Relaxed structures: Im-3m Na(100) on P4/mmm Sr2Nb5O9(001)

1 cell of Na(100) on 1 of Sr2Nb5O9(001), with [010] along [100]; the film is strained by −1.0% and −1.0% in the plane and +1.9% along its normal. The learned potential PET-MAD placed the film on the substrate, for up to three pairs of terminations. DFT then relaxed up to 6 Å on each side of the interface, with the rest of the substrate held and the rest of the film rigid, and the same atoms of each slab alone.

The interface (6 Na, 5 Nb, 9 O and 2 Sr atoms), relaxed in r2SCAN+rVV10:
22
Lattice="4.14 0 0 0 4.14 0 0 0 35.84" pbc="T T F"
O 2.045 2.054 6.849
Sr 0.017 0.004 7.186
Nb 2.071 2.069 8.799
O 4.137 2.071 8.796
O 2.075 4.136 8.796
O 2.061 2.063 10.753
Sr 0.005 0.003 10.981
O 4.138 2.069 12.687
O 2.069 4.138 12.687
Nb 2.068 2.068 12.837
Nb 4.139 2.069 14.837
Nb 2.069 4.139 14.837
O 4.139 4.139 14.807
Nb 2.068 2.068 16.852
O 4.139 2.068 16.943
O 2.069 4.138 16.943
Na 4.139 4.139 18.274
Na 2.073 2.07 20.652
Na 0.005 0.001 22.931
Na 2.076 2.071 25.219
Na 4.138 4.131 27.335
Na 2.069 2.065 29.482

The slab of P4/mmm Sr2Nb5O9(001) alone (5 Nb, 9 O and 2 Sr atoms), relaxed in r2SCAN+rVV10:
16
Lattice="4.14 0 0 0 4.14 0 0 0 24" pbc="T T F"
O 2.045 2.054 6.953
Sr 0.017 0.004 7.29
Nb 2.071 2.069 8.902
O 4.137 2.071 8.9
O 2.075 4.136 8.9
O 2.061 2.063 10.856
Sr 0.005 0.003 11.085
O 4.138 2.069 12.792
O 2.069 4.138 12.792
Nb 2.068 2.068 12.936
O 4.139 4.139 14.875
Nb 4.14 2.069 14.968
Nb 2.069 4.139 14.968
Nb 2.069 2.069 16.926
O 4.139 2.069 17.018
O 2.069 4.139 17.018

The strained slab of Im-3m Na(100) alone (6 Na atoms), relaxed in r2SCAN+rVV10:
6
Lattice="4.14 0 0 0 4.14 0 0 0 24" pbc="T T F"
Na 0.012 0.011 6.589
Na 2.083 2.079 8.736
Na 0.013 0.009 10.903
Na 2.084 2.08 13.074
Na 0.005 4.139 15.189
Na 2.076 2.073 17.337

The interface (6 Na, 5 Nb, 9 O and 2 Sr atoms), relaxed in r2SCAN+rVV10:
22
Lattice="4.14 0 0 0 4.14 0 0 0 35.84" pbc="T T F"
O 2.065 0.003 6.511
O 0.001 2.073 6.513
Nb 2.075 2.077 6.631
Nb 0.001 2.069 8.57
Nb 2.073 4.134 8.571
O 0.001 4.139 8.694
Nb 2.072 2.071 10.611
O 2.07 0 10.761
O 0 2.07 10.761
Sr 4.137 4.139 12.46
O 2.07 2.074 12.686
O 2.041 0.003 14.637
Nb 2.042 2.073 14.635
O 4.126 2.074 14.636
Sr 4.088 0.004 16.305
O 2.096 2.072 16.578
Na 2.05 2.072 18.848
Na 4.117 0.001 20.898
Na 2.044 2.069 23.116
Na 4.114 4.138 25.329
Na 2.035 2.058 27.445
Na 4.106 4.132 29.593

The slab of P4/mmm Sr2Nb5O9(001) alone (5 Nb, 9 O and 2 Sr atoms), relaxed in r2SCAN+rVV10:
16
Lattice="4.14 0 0 0 4.14 0 0 0 24" pbc="T T F"
O 2.065 0.003 6.956
O 0.001 2.073 6.958
Nb 2.075 2.077 7.077
Nb 0.001 2.069 9.015
Nb 2.073 4.134 9.016
O 0.001 4.139 9.139
Nb 2.072 2.071 11.056
O 2.07 0 11.206
O 0 2.07 11.206
Sr 4.139 4.125 12.874
O 2.071 2.075 13.143
Nb 2.07 1.995 15.096
O 4.139 1.988 15.104
O 2.07 4.106 15.094
Sr 0 3.994 16.717
O 2.068 2.157 17.03
